Relaxed structures from a DFT study of interstitial O in a stack of amorphous Al2O3 between W(110) electrodes

They can include metastable forms and reference structures, such as a clean host or a free molecule. Learned potentials proposed many of the starting structures, and made any amorphous part.

A periodic cell (Al66O100W80), relaxed in r2SCAN:
246
Lattice="10.3903 0 0 -0.9665 10.9352 0 0.3801 0.9624 27.1778" pbc="T T T"
W 9.996 0.822 0.024
W 7.038 4.442 0.003
W 4.138 7.754 -0.001
W 2.12 0.224 0.067
W 1.912 2.992 0.063
W 6.863 7.122 0.1
W 1.364 8.528 0.106
W 9.209 9.039 0.088
W 6.471 9.874 0.109
W 4.382 5.033 0.167
W 0.74 1.983 2.214
W 8.479 2.661 2.172
W 5.829 3.35 2.249
W 3.137 4.008 2.248
W 0.47 4.747 2.183
W 8.24 5.389 2.177
W 2.909 6.792 2.237
W 0.25 7.436 2.222
W 2.67 9.498 2.235
W 7.742 10.867 2.228
W 6.044 0.625 2.259
W 3.416 1.281 2.261
W 5.578 6.1 2.28
W 7.996 8.12 2.261
W 5.306 8.823 2.274
W 0 10.19 2.289
W 9.671 3.696 4.449
W 7.03 4.369 4.449
W 2.183 0.276 4.485
W 9.91 0.97 4.489
W 7.267 1.632 4.46
W 4.603 2.325 4.469
W 1.932 3.016 4.464
W 4.346 5.078 4.468
W 1.692 5.753 4.456
W 9.425 6.436 4.481
W 6.773 7.115 4.483
W 4.105 7.81 4.487
W 1.45 8.48 4.496
W 9.187 9.168 4.503
W 6.534 9.844 4.503
W 3.872 10.529 4.503
W 6.079 0.622 6.741
W 3.384 1.319 6.715
W 0.754 1.976 6.735
W 8.478 2.674 6.716
W 5.81 3.356 6.656
W 3.157 4.025 6.668
W 0.485 4.727 6.687
W 8.207 5.443 6.681
W 5.559 6.083 6.684
W 2.884 6.78 6.73
W 2.652 9.514 6.744
W 7.758 10.863 6.748
W 0.228 7.47 6.751
W 7.987 8.161 6.754
W 5.332 8.812 6.759
W 0.024 10.185 6.766
W 9.617 3.773 8.805
W 1.744 5.665 8.824
W 9.915 0.887 8.929
W 7.226 1.729 8.904
W 4.576 2.261 8.911
W 1.936 3.059 8.923
W 7.003 4.328 8.897
W 4.324 5.04 8.872
W 9.462 6.458 8.937
W 3.889 10.549 8.875
W 6.787 7.115 8.96
W 4.112 7.69 8.952
W 9.201 9.191 9.049
W 6.581 9.814 9.022
W 1.306 11.122 9.028
W 1.495 8.534 9.05
O 0.216 2.519 10.112
O 2.938 1.851 10.304
O 0.888 6.858 10.288
O 8.274 0.574 10.377
O 5.078 10.046 10.421
O 2.943 8.333 10.676
Al 5.684 3.454 11.108
Al 5.299 6.363 11.13
Al 8.126 4.938 11.181
Al 7.824 7.698 11.278
O 8.594 9.287 11.265
Al 6.154 0.457 11.629
Al 2.092 9.965 11.617
Al 2.134 7.065 11.724
Al 0.139 2.749 11.845
O 6.377 4.983 12.111
O 3.717 6.072 12.13
O 8.779 6.44 12.142
Al 8.064 10.746 12.132
Al 3.054 1.829 12.173
O 6.359 2.156 12.193
O 9.424 4.054 12.191
O 1.775 3.153 12.317
O 4.222 3.312 12.341
O 3.514 11.106 12.375
O 1.053 11.294 12.413
O 9.956 1.263 12.49
O 6.218 7.459 12.554
O 1.335 5.787 12.698
O 1.524 8.54 12.69
O 6.374 10.436 12.65
Al 2.786 4.596 12.825
Al 10.036 5.527 12.992
Al 5.919 8.972 13.489
Al 0.797 0.504 13.729
Al 5.358 2.6 13.687
Al 6.137 5.813 13.68
O 8.863 10.25 13.862
O 4.277 9.263 14.109
O 3.684 1.702 14.25
Al 0.873 8.545 14.339
Al 3.738 11.038 14.402
O 6.117 1.196 14.578
O 0.867 2.157 14.604
O 5.631 4.154 14.58
O 2.916 4.323 14.593
O 9.945 5.084 14.697
O 4.878 6.605 14.76
O 8.186 3.067 14.913
O 7.441 5.977 14.912
O 6.908 8.599 14.906
O 0.885 10.25 14.87
O 9.704 7.831 14.961
Al 9.921 3.313 15.055
Al 8.541 9.213 15.232
O 2.097 7.707 15.299
Al 3.823 7.959 15.255
Al 2.576 2.639 15.377
Al 7.458 1.542 15.748
Al 7.05 4.251 15.816
Al 4.144 4.942 15.841
Al 9.11 6.297 15.822
Al 6.282 7.226 15.997
O 3.369 10.566 16.196
O 9.209 1.264 16.396
Al 1.601 10.495 16.515
O 2.022 1.246 16.708
O 0.32 3.423 16.704
O 3.563 3.406 16.739
O 4.896 8.327 16.656
O 6.178 10.953 16.741
O 6.584 2.77 16.756
O 5.831 5.444 16.777
O 3.241 6.132 16.918
O 8.748 9.662 16.93
Al 0.367 1.698 17.133
O 8.334 4.918 17.065
Al 1.69 7.187 17.06
O 0.138 6.208 17.17
O 7.695 7.286 17.158
Al 4.794 10.015 17.221
O 1.276 8.987 17.357
Al 9.934 4.597 17.735
Al 7.731 11.049 17.755
Al 6.927 5.789 18.203
Al 8.475 8.504 18.319
Al 6.423 2.557 18.442
Al 3.385 3.096 18.451
O 10.344 0.871 18.662
Al 3.76 6.349 18.655
O 2.331 7.372 18.831
O 7.769 1.483 18.895
O 4.758 2.012 18.902
O 5.475 6.745 19.022
O 7.367 9.742 19.002
O 4.664 10.24 18.988
O 6.636 4.217 19.145
O 9.772 3.733 19.228
Al 1.409 8.888 19.21
O 1.821 10.739 19.154
O 1.909 2.581 19.3
O 3.523 4.681 19.274
O -0.354 8.329 19.324
O 7.952 6.968 19.612
Al 1.4 0.891 19.723
Al 3.548 11.367 19.782
Al 8.894 2.165 20.144
Al 6.277 10.467 20.249
Al 0.748 3.757 20.45
Al 9.567 7.056 20.453
Al 6.317 7.291 20.455
Al 6.506 4.144 20.907
O 0.111 5.558 20.91
Al 3.572 4.724 21.071
O 1.83 8.805 21.064
O 5.079 11.668 21.094
O 10.376 2.337 21.158
O 6.094 8.863 21.232
O 7.651 11.494 21.189
O 3.63 0.768 21.325
O 7.678 2.94 21.282
O 3.707 6.432 21.254
O 0.11 10.971 21.256
O 4.888 3.57 21.419
O 6.59 5.833 21.479
O 2.137 3.877 21.62
Al 1.628 10.365 21.918
Al 2.737 7.613 22.07
Al 4.743 1.889 22.163
O 9.472 7.511 22.163
Al 10.277 0.914 22.337
Al 7.4 1.364 22.366
Al -0.057 5.921 22.696
O 3.857 8.814 22.816
Al 7.169 6.076 23.122
Al 5.739 9.058 23.068
O 8.655 5.148 23.211
O 1.549 6.722 23.166
O 6.074 2.108 23.337
Al 2.071 3.244 23.307
O 6.379 10.694 23.415
O 1.16 1.684 23.485
O 8.914 1.9 23.472
O 7.187 7.849 23.473
Al 8.904 8.526 23.545
O 9.019 10.313 23.471
O 3.582 2.077 23.637
O 1.838 10.262 23.675
O 0.511 4.386 23.762
Al 9.207 3.645 24.077
O 3.06 4.581 24.055
O 5.756 5.718 24.075
Al 3.416 9.527 24.443
Al 7.742 11.088 24.505
Al 1.347 11.76 24.587
Al 1.788 5.688 24.676
Al 5.069 1.982 24.822
O 5.113 8.685 24.815
O 9.668 7.639 24.866
Al 4.543 4.735 25.066
O 4.001 11.122 25.06
Al 5.794 7.109 25.279
O 8.507 4.047 25.71
O 2.798 8.544 25.845
O 7.868 9.754 25.838
O 8.635 1.323 25.92
W 9.885 7.334 26.713
W 7.617 2.654 27.143
W 2.091 6.661 27.098
W 4.252 11.425 27.149
W 5.044 3.218 27.169
W 10.085 4.607 27.154

A periodic cell (Al66O100W80), relaxed in r2SCAN:
246
Lattice="10.3903 0 0 -0.9665 10.9352 0 0.3801 0.9624 27.1778" pbc="T T T"
W 9.967 0.824 0.018
W 7.006 4.444 -0.002
W 2.089 0.225 0.059
W 1.884 2.995 0.057
W 6.837 7.127 0.095
W 1.34 8.53 0.095
W 9.182 9.046 0.077
W 6.44 9.879 0.102
W 4.358 5.031 0.16
W 0.71 1.986 2.21
W 8.449 2.661 2.165
W 5.799 3.353 2.246
W 3.106 4.009 2.241
W 0.439 4.746 2.177
W 8.211 5.389 2.17
W 2.878 6.792 2.23
W 0.221 7.437 2.208
W 7.966 8.124 2.249
W 2.639 9.502 2.225
W 7.711 10.871 2.219
W 6.012 0.631 2.254
W 3.388 1.286 2.256
W 5.545 6.104 2.27
W 5.276 8.826 2.266
W -0.029 10.193 2.28
W 9.637 3.701 4.448
W 6.991 4.368 4.437
W 1.659 5.751 4.447
W 2.152 0.28 4.476
W 9.876 0.973 4.481
W 7.235 1.635 4.456
W 4.567 2.328 4.472
W 1.901 3.014 4.461
W 4.313 5.074 4.461
W 9.389 6.437 4.467
W 6.739 7.112 4.472
W 4.07 7.81 4.473
W 1.416 8.479 4.482
W 9.153 9.171 4.487
W 6.498 9.85 4.488
W 3.839 10.534 4.497
W 6.045 0.623 6.741
W 3.357 1.319 6.728
W 0.731 1.973 6.732
W 8.444 2.675 6.714
W 5.781 3.36 6.655
W 3.118 4.031 6.682
W 0.461 4.719 6.684
W 8.18 5.448 6.684
W 5.517 6.082 6.674
W 2.839 6.769 6.705
W 0.196 7.468 6.723
W 7.938 8.173 6.723
W 5.296 8.822 6.73
W 2.614 9.521 6.72
W -0.009 10.195 6.747
W 7.725 10.867 6.739
W 9.588 3.754 8.809
W 9.297 6.416 8.85
W 9.908 0.878 8.918
W 7.207 1.735 8.905
W 4.557 2.287 8.916
W 1.919 3.061 8.933
W 6.967 4.316 8.906
W 4.297 5.05 8.858
W 1.707 5.675 8.875
W 4.061 7.741 8.879
W 1.362 8.486 8.941
W 3.856 10.524 8.886
W 6.691 7.126 8.957
W 9.166 9.148 9.02
W 6.552 9.822 9.021
W 1.291 11.096 9.042
O 0.215 2.503 10.115
O 8.312 0.575 10.348
O 2.952 1.846 10.32
O 1.264 7 10.373
O 5.107 10.179 10.414
O 3.657 8.073 10.985
Al 5.747 3.507 11.178
Al 8.165 4.902 11.243
Al 5.05 6.892 11.197
Al 7.868 7.675 11.223
O 8.604 9.28 11.236
Al 6.166 0.458 11.707
Al 2.094 10.057 11.675
Al 0.181 2.739 11.847
Al 2.342 7.104 11.822
O 8.854 6.458 12.098
Al 8.094 10.738 12.117
Al 3.085 1.856 12.189
O 6.385 2.139 12.207
O 9.516 4.072 12.198
O 6.601 4.828 12.213
O 1.808 3.167 12.329
O 3.853 5.963 12.262
O 4.261 3.302 12.362
O 3.521 11.128 12.414
O 1.056 11.342 12.441
O 9.963 1.267 12.497
O 6.211 7.47 12.568
O 1.427 5.838 12.74
O 1.653 8.592 12.698
O 6.41 10.427 12.66
Al 2.822 4.58 12.875
Al 10.117 5.563 12.974
Al 5.953 8.984 13.528
Al 6.128 5.774 13.636
Al 5.389 2.596 13.71
Al 0.8 0.523 13.753
O 8.897 10.24 13.852
O 4.315 9.282 14.149
O 3.712 1.707 14.288
Al 0.922 8.56 14.335
Al 3.755 11.047 14.454
O 6.148 1.189 14.589
O 0.882 2.166 14.611
O 5.621 4.149 14.61
O 2.922 4.311 14.632
O 9.974 5.103 14.679
O 4.91 6.611 14.769
O 8.208 3.072 14.916
O 7.447 5.976 14.9
O 9.747 7.835 14.946
O 6.953 8.599 14.917
O 0.913 10.26 14.879
Al 9.943 3.337 15.041
Al 8.584 9.212 15.233
O 2.132 7.716 15.303
Al 3.86 7.957 15.28
Al 2.596 2.637 15.409
Al 7.488 1.546 15.759
Al 7.069 4.259 15.813
Al 9.129 6.3 15.805
Al 4.173 4.933 15.858
Al 6.315 7.208 15.982
O 3.388 10.572 16.233
O 9.228 1.258 16.396
Al 1.616 10.499 16.538
O 2.034 1.251 16.717
O 0.334 3.432 16.697
O 4.935 8.324 16.672
O 6.608 2.774 16.758
O 3.588 3.403 16.766
O 5.853 5.443 16.787
O 6.2 10.955 16.75
O 3.264 6.135 16.92
O 8.777 9.662 16.931
Al 0.378 1.709 17.134
O 8.355 4.921 17.057
Al 1.708 7.186 17.059
O 0.158 6.212 17.163
O 7.723 7.284 17.154
Al 4.825 10.009 17.238
O 1.285 8.982 17.358
Al 9.951 4.604 17.732
Al 7.756 11.047 17.759
Al 6.948 5.793 18.206
Al 8.493 8.502 18.316
Al 6.441 2.56 18.443
Al 3.406 3.1 18.473
O 10.361 0.873 18.66
Al 3.778 6.351 18.657
O 2.349 7.373 18.832
O 7.786 1.486 18.898
O 4.779 2.013 18.914
O 5.489 6.746 19.027
O 7.388 9.741 19.004
O 4.688 10.238 19.001
O 6.653 4.22 19.147
O 1.839 10.737 19.147
O 9.788 3.736 19.223
Al 1.421 8.884 19.21
O 1.924 2.581 19.309
O 3.535 4.688 19.286
O -0.34 8.327 19.325
O 7.964 6.968 19.612
Al 1.417 0.889 19.715
Al 3.57 11.366 19.789
Al 8.901 2.174 20.149
Al 6.292 10.468 20.25
Al 0.756 3.76 20.451
Al 9.576 7.058 20.455
Al 6.331 7.295 20.457
Al 6.511 4.148 20.907
O 0.116 5.561 20.913
Al 3.578 4.732 21.082
O 1.831 8.805 21.063
O 5.088 11.669 21.096
O 10.376 2.349 21.166
O 6.104 8.866 21.233
O 7.659 11.498 21.193
O 3.638 0.766 21.323
O 7.681 2.944 21.285
O 3.714 6.437 21.268
O 0.116 10.977 21.25
O 4.893 3.574 21.423
O 6.596 5.836 21.48
O 2.142 3.882 21.622
Al 1.631 10.367 21.915
Al 2.736 7.616 22.073
Al 4.745 1.893 22.164
O 9.471 7.514 22.165
Al 10.278 0.917 22.333
Al 7.401 1.367 22.366
Al -0.058 5.923 22.698
O 3.856 8.824 22.81
Al 7.169 6.08 23.124
Al 5.736 9.061 23.067
O 8.655 5.151 23.213
O 1.547 6.727 23.169
O 6.074 2.11 23.338
Al 2.069 3.244 23.306
O 6.376 10.696 23.414
O 1.16 1.685 23.482
O 8.913 1.902 23.474
O 7.181 7.852 23.474
Al 8.899 8.53 23.544
O 9.017 10.316 23.47
O 3.581 2.079 23.632
O 1.831 10.262 23.671
O 0.509 4.387 23.763
Al 9.202 3.647 24.077
O 3.058 4.583 24.05
O 5.752 5.716 24.072
Al 3.407 9.53 24.437
Al 7.738 11.094 24.502
Al 1.343 11.759 24.583
Al 1.784 5.686 24.673
Al 5.066 1.982 24.819
O 5.1 8.685 24.814
O 9.651 7.644 24.872
Al 4.54 4.729 25.058
O 3.989 11.124 25.054
Al 5.778 7.107 25.275
O 8.481 4.05 25.704
O 2.777 8.544 25.834
O 7.848 9.759 25.835
O 8.606 1.327 25.917
W 9.862 7.334 26.719
W 7.587 2.658 27.138
W 10.055 4.609 27.15
W 2.065 6.664 27.097
W 4.222 11.426 27.145
W 5.013 3.219 27.165
W 4.491 8.719 27.167

A periodic cell (Al66O100W80), relaxed in r2SCAN:
246
Lattice="10.3903 0 0 -0.9665 10.9352 0 0.3801 0.9624 27.1778" pbc="T T T"
W 9.999 0.817 0.017
W 7.042 4.435 -0.002
W 2.12 0.216 0.06
W 1.919 2.984 0.051
W 6.867 7.116 0.095
W 1.367 8.518 0.1
W 9.21 9.034 0.08
W 6.469 9.87 0.101
W 4.394 5.029 0.156
W 0.744 1.976 2.205
W 8.482 2.653 2.168
W 5.833 3.344 2.246
W 3.142 4 2.238
W 0.474 4.734 2.174
W 8.245 5.379 2.169
W 2.913 6.78 2.229
W 0.252 7.423 2.21
W 2.675 9.49 2.221
W 7.743 10.862 2.22
W 6.048 0.622 2.253
W 3.423 1.275 2.25
W 5.581 6.093 2.272
W 7.996 8.111 2.25
W 5.308 8.817 2.263
W 0.001 10.181 2.276
W 7.032 4.359 4.448
W 1.698 5.736 4.447
W 2.187 0.27 4.467
W 9.907 0.963 4.478
W 7.268 1.627 4.458
W 4.606 2.319 4.466
W 1.937 3.003 4.458
W 9.673 3.687 4.45
W 4.353 5.063 4.464
W 9.424 6.42 4.474
W 6.775 7.102 4.473
W 4.109 7.796 4.473
W 1.453 8.467 4.472
W 9.184 9.159 4.481
W 6.529 9.837 4.496
W 3.877 10.523 4.492
W 3.398 1.304 6.71
W 0.763 1.967 6.73
W 8.486 2.661 6.726
W 5.831 3.347 6.668
W 3.169 4.007 6.675
W 0.5 4.708 6.696
W 8.217 5.429 6.692
W 5.562 6.074 6.692
W 2.89 6.761 6.705
W 0.232 7.441 6.702
W 7.971 8.142 6.735
W 5.329 8.805 6.748
W 2.656 9.498 6.694
W 0.008 10.177 6.716
W 7.744 10.867 6.73
W 6.075 0.611 6.753
W 9.628 3.744 8.836
W 1.766 5.639 8.824
W 9.929 0.884 8.937
W 7.243 1.719 8.935
W 4.597 2.264 8.92
W 1.962 3.018 8.94
W 7.029 4.335 8.9
W 4.361 5.022 8.855
W 9.431 6.433 8.948
W 4.062 7.707 8.922
W 1.409 8.503 8.894
W 9.179 9.166 8.91
W 3.862 10.471 8.89
W 6.787 7.139 8.998
W 6.575 9.809 9.028
W 1.274 11.101 8.957
O 0.269 2.496 10.134
O 0.976 6.898 10.244
O 3.016 1.695 10.286
O 8.351 0.515 10.38
O 5.062 10.125 10.424
O 3.591 7.787 11.111
Al 5.91 3.44 11.231
Al 5.1 6.822 11.24
Al 8.355 4.938 11.279
Al 8.026 7.772 11.298
Al 0.439 9.79 11.387
O 8.962 9.391 11.523
Al 6.155 0.429 11.72
Al 2.012 7.266 11.672
Al 0.315 2.72 11.876
O 9.042 6.506 12.105
Al 3.175 1.6 12.183
O 6.587 2.081 12.206
O 9.728 4.117 12.19
O 6.852 4.724 12.21
Al 8.042 10.834 12.216
O 1.971 3.055 12.293
O 4.379 3.129 12.305
O 4.444 5.64 12.422
O 0.866 11.238 12.394
O 6.332 7.496 12.494
O 3.608 11.325 12.526
O 9.913 1.35 12.556
O 1.675 5.798 12.605
O 1.051 8.487 12.59
O 6.395 10.357 12.632
Al 3.05 4.474 12.796
Al -0.066 5.587 12.967
Al 5.991 5.639 13.527
Al 5.915 8.928 13.511
Al 5.435 2.474 13.675
Al 0.745 0.575 13.839
O 8.784 10.373 13.991
O 4.266 9.233 14.109
O 3.674 1.66 14.349
Al 0.786 8.59 14.363
Al 3.743 11.018 14.418
O 6.176 1.131 14.614
O 0.887 2.228 14.606
O 5.625 4.066 14.567
O 2.957 4.292 14.576
O 10.033 5.166 14.659
O 4.882 6.595 14.77
O 8.235 3.073 14.922
O 7.391 5.944 14.872
O 6.891 8.596 14.925
O 0.86 10.287 14.883
Al 9.953 3.395 15.028
O 9.643 7.882 14.995
O 2.057 7.729 15.235
Al 3.806 7.929 15.269
Al 8.484 9.25 15.298
Al 2.595 2.646 15.394
Al 7.501 1.533 15.773
Al 7.047 4.243 15.77
Al 4.154 4.932 15.824
Al 9.058 6.31 15.772
Al 6.271 7.168 15.934
O 3.367 10.549 16.218
O 9.216 1.256 16.445
Al 1.599 10.518 16.53
O 1.988 1.258 16.737
O 6.608 2.765 16.749
O 0.307 3.459 16.701
O 4.883 8.304 16.665
O 3.546 3.428 16.761
O 5.8 5.409 16.77
O 6.191 10.936 16.772
O 3.212 6.155 16.863
O 8.32 4.926 17.038
Al 1.656 7.198 17.03
O 8.742 9.663 16.986
O 7.656 7.277 17.149
Al 0.347 1.747 17.181
O 0.109 6.235 17.159
Al 4.801 9.991 17.225
O 1.264 8.989 17.342
Al 9.912 4.629 17.728
Al 7.728 11.043 17.794
Al 6.903 5.782 18.172
Al 8.445 8.48 18.335
Al 6.42 2.555 18.43
Al 3.381 3.11 18.462
Al 3.756 6.359 18.591
O 10.316 0.914 18.717
O 2.325 7.37 18.81
O 7.748 1.474 18.917
O 4.751 2.015 18.901
O 5.46 6.737 19.014
O 7.359 9.733 19.036
O 4.657 10.233 19
O 6.633 4.216 19.134
O 1.807 10.736 19.146
O 9.771 3.747 19.219
Al 1.398 8.879 19.197
O 1.907 2.589 19.312
O 3.511 4.707 19.265
O -0.36 8.328 19.329
O 7.941 6.981 19.612
Al 1.403 0.898 19.731
Al 3.533 11.365 19.765
Al 8.903 2.157 20.136
Al 6.26 10.467 20.257
Al 0.739 3.77 20.448
Al 6.297 7.289 20.446
Al 9.553 7.062 20.457
Al 6.505 4.141 20.892
O 0.099 5.567 20.915
Al 3.573 4.739 21.06
O 1.825 8.801 21.061
O 5.073 11.671 21.109
O 10.367 2.359 21.175
O 6.081 8.856 21.246
O 7.652 11.496 21.203
O 3.623 0.766 21.313
O 7.679 2.943 21.28
O 3.722 6.435 21.299
O 0.107 10.979 21.263
O 4.882 3.57 21.405
O 6.588 5.83 21.469
O 2.135 3.896 21.616
Al 1.624 10.362 21.913
Al 4.746 1.885 22.145
Al 2.73 7.615 22.076
O 9.447 7.511 22.173
Al 10.266 0.92 22.333
Al 7.396 1.373 22.362
Al -0.068 5.925 22.697
O 3.845 8.823 22.824
Al 7.161 6.069 23.109
Al 5.722 9.063 23.069
O 8.647 5.147 23.214
O 1.536 6.727 23.173
O 6.068 2.116 23.333
Al 2.067 3.246 23.293
O 6.368 10.694 23.421
O 1.149 1.693 23.488
O 8.905 1.9 23.479
O 7.166 7.837 23.507
O 9.012 10.312 23.474
O 3.577 2.074 23.625
Al 8.89 8.527 23.554
O 1.826 10.265 23.673
O 0.504 4.39 23.764
Al 9.201 3.643 24.07
O 3.05 4.573 24.065
O 5.751 5.709 24.07
Al 3.399 9.53 24.443
Al 7.736 11.091 24.499
Al 1.339 11.767 24.577
Al 1.773 5.679 24.67
Al 5.061 1.983 24.809
O 5.099 8.688 24.828
O 9.664 7.642 24.873
Al 4.54 4.731 25.058
O 3.992 11.124 25.057
Al 5.817 7.115 25.254
O 8.505 4.042 25.708
O 2.789 8.528 25.836
O 7.868 9.75 25.834
O 8.638 1.319 25.921
W 9.887 7.327 26.716
W 7.618 2.649 27.138
W 10.088 4.598 27.148
W 2.099 6.655 27.096
W 4.255 11.418 27.136
W 5.044 3.213 27.164
W 4.522 8.708 27.156

A periodic cell (Al66O100W80), relaxed in r2SCAN:
246
Lattice="10.3903 0 0 -0.9665 10.9352 0 0.3801 0.9624 27.1778" pbc="T T T"
W 10.035 0.801 0.005
W 1.951 2.964 0.044
W 2.157 0.2 0.059
W 6.898 7.097 0.086
W 1.395 8.502 0.097
W 9.24 9.017 0.072
W 6.501 9.852 0.096
W 4.424 5.014 0.156
W 6.082 0.598 2.246
W 3.456 1.254 2.243
W 0.78 1.955 2.195
W 8.516 2.633 2.155
W 5.868 3.324 2.238
W 3.178 3.98 2.233
W 0.51 4.713 2.163
W 8.278 5.361 2.159
W 2.948 6.761 2.222
W 0.289 7.403 2.204
W 8.034 8.091 2.242
W 2.711 9.466 2.218
W 7.778 10.841 2.212
W 5.617 6.075 2.265
W 5.345 8.795 2.256
W 0.037 10.16 2.268
W 7.306 1.602 4.445
W 1.975 2.982 4.444
W 9.714 3.664 4.431
W 7.074 4.335 4.437
W 1.739 5.717 4.438
W 2.232 0.247 4.457
W 9.949 0.94 4.468
W 4.649 2.294 4.455
W 4.392 5.044 4.458
W 9.469 6.398 4.458
W 6.818 7.082 4.466
W 4.153 7.776 4.473
W 1.498 8.447 4.471
W 9.229 9.136 4.473
W 6.572 9.815 4.486
W 3.917 10.498 4.484
W 5.863 3.316 6.648
W 6.119 0.584 6.742
W 3.437 1.276 6.691
W 0.803 1.944 6.71
W 8.523 2.637 6.705
W 3.216 3.98 6.654
W 0.538 4.681 6.67
W 8.255 5.405 6.667
W 5.62 6.048 6.679
W 2.937 6.742 6.709
W 0.289 7.419 6.705
W 8.021 8.119 6.724
W 5.383 8.782 6.743
W 2.708 9.461 6.724
W 0.064 10.148 6.709
W 7.791 10.843 6.718
W 9.657 3.731 8.794
W 1.803 5.596 8.78
W 9.961 0.872 8.919
W 7.283 1.691 8.917
W 4.617 2.213 8.906
W 1.975 2.986 8.916
W 7.069 4.305 8.874
W 4.396 4.985 8.852
W 9.563 6.442 8.908
W 4.202 7.618 8.933
W 9.306 9.173 8.863
W 3.943 10.486 8.887
W 1.324 11.088 8.948
W 6.863 7.129 8.993
W 6.649 9.801 9.034
W 1.598 8.511 9.066
O 0.26 2.497 10.121
O 0.943 6.735 10.239
O 2.996 1.724 10.283
O 8.392 0.496 10.382
O 5.101 10.109 10.43
O 3.029 8.105 10.549
Al 5.746 3.462 11.128
Al 8.32 7.848 11.062
Al 8.132 5.046 11.187
Al 5.33 6.459 11.209
Al 0.568 9.747 11.445
O 9.082 9.44 11.546
Al 6.154 0.512 11.676
Al 2.131 7.021 11.702
Al 0.16 2.78 11.854
O 9.457 4.123 12.144
O 6.412 5.017 12.086
O 3.712 5.988 12.061
Al 3.111 1.656 12.177
O 6.512 2.216 12.187
O 8.845 6.533 12.156
Al 8.054 10.819 12.218
O 1.832 3.057 12.292
O 4.264 3.27 12.315
O 0.875 11.237 12.413
O 4.569 0.485 12.493
O 9.886 1.361 12.564
O 1.159 8.41 12.592
O 6.378 10.397 12.621
O 1.373 5.717 12.68
O 5.974 7.401 12.654
Al 2.817 4.515 12.794
Al 10.072 5.56 12.998
Al 5.85 8.955 13.472
Al 5.368 2.565 13.646
Al 6.055 5.814 13.686
Al 0.724 0.586 13.83
O 8.758 10.382 13.99
O 4.211 9.294 14.092
O 3.612 1.704 14.321
Al 0.781 8.551 14.338
Al 3.704 11.081 14.387
O 5.611 4.146 14.548
O 6.117 1.21 14.594
O 0.835 2.23 14.639
O 2.897 4.326 14.58
O 9.91 5.137 14.702
O 4.777 6.577 14.813
O 8.168 3.095 14.938
O 7.373 5.997 14.92
O 6.835 8.612 14.908
O 0.831 10.261 14.867
O 9.617 7.877 14.992
Al 9.89 3.373 15.083
Al 3.764 7.993 15.243
O 2.035 7.725 15.27
Al 8.45 9.248 15.279
Al 2.547 2.671 15.394
Al 7.439 1.562 15.767
Al 6.996 4.262 15.809
Al 4.084 4.978 15.837
Al 9.036 6.332 15.827
Al 6.213 7.233 15.999
O 3.33 10.586 16.2
O 9.172 1.294 16.446
Al 1.561 10.516 16.504
O 1.957 1.254 16.735
O 0.277 3.468 16.733
O 4.831 8.342 16.658
O 6.55 2.785 16.765
O 3.512 3.44 16.755
O 5.773 5.443 16.787
O 6.146 10.962 16.755
O 3.164 6.143 16.931
O 8.703 9.683 16.97
O 8.283 4.944 17.072
Al 1.638 7.208 17.061
Al 0.322 1.745 17.184
O 0.075 6.249 17.184
O 7.629 7.308 17.165
Al 4.749 10.033 17.219
O 1.251 9.006 17.359
Al 9.88 4.638 17.755
Al 7.684 11.062 17.78
Al 6.876 5.795 18.196
Al 8.426 8.511 18.34
Al 6.386 2.567 18.448
Al 3.352 3.121 18.459
O 10.282 0.922 18.72
Al 3.715 6.365 18.651
O 2.287 7.386 18.846
O 7.717 1.484 18.918
O 4.718 2.027 18.91
O 5.435 6.757 19.026
O 7.323 9.752 19.025
O 4.622 10.254 18.996
O 9.737 3.754 19.242
O 6.603 4.226 19.15
Al 1.374 8.904 19.213
O 1.776 10.756 19.167
O 1.875 2.601 19.305
O 3.496 4.699 19.287
O -0.387 8.354 19.338
O 7.924 6.99 19.617
Al 1.365 0.915 19.745
Al 3.493 11.377 19.767
Al 8.889 2.158 20.133
Al 6.239 10.483 20.26
Al 0.726 3.773 20.452
Al 9.542 7.071 20.458
Al 6.284 7.299 20.456
Al 6.495 4.145 20.909
O 0.096 5.575 20.911
Al 3.563 4.733 21.078
O 1.815 8.814 21.074
O 5.059 11.68 21.118
O 10.366 2.346 21.165
O 6.072 8.867 21.247
O 7.637 11.499 21.198
O 3.609 0.775 21.327
O 7.674 2.947 21.285
O 3.705 6.439 21.275
O 0.091 10.976 21.269
O 4.876 3.573 21.425
O 6.58 5.838 21.474
O 2.123 3.888 21.621
Al 1.611 10.372 21.923
Al 2.724 7.62 22.073
Al 4.747 1.882 22.155
O 9.447 7.513 22.174
Al 10.259 0.92 22.338
Al 7.394 1.376 22.367
Al -0.067 5.93 22.696
O 3.849 8.812 22.829
Al 7.166 6.069 23.11
Al 5.725 9.062 23.074
O 8.65 5.144 23.209
O 1.54 6.724 23.168
O 6.07 2.117 23.341
Al 2.069 3.24 23.298
O 6.371 10.694 23.422
O 1.149 1.688 23.491
O 8.908 1.899 23.472
O 7.171 7.837 23.505
O 9.014 10.309 23.471
O 3.577 2.068 23.637
Al 8.896 8.524 23.562
O 1.828 10.261 23.681
O 0.507 4.389 23.763
Al 9.208 3.641 24.064
O 3.059 4.572 24.053
O 5.756 5.706 24.068
Al 3.405 9.523 24.445
Al 7.74 11.08 24.499
Al 1.339 11.763 24.583
Al 1.779 5.674 24.664
Al 5.065 1.974 24.816
O 5.112 8.683 24.83
O 9.682 7.629 24.867
Al 4.544 4.729 25.058
O 4.007 11.114 25.054
Al 5.832 7.109 25.253
O 8.525 4.029 25.705
O 2.81 8.508 25.834
O 7.89 9.731 25.824
O 8.668 1.305 25.915
W 9.917 7.311 26.712
W 7.649 2.634 27.131
W 10.126 4.585 27.138
W 2.131 6.637 27.084
W 4.286 11.401 27.133
W 5.077 3.201 27.16
W 7.451 5.38 27.168
W 4.551 8.694 27.152
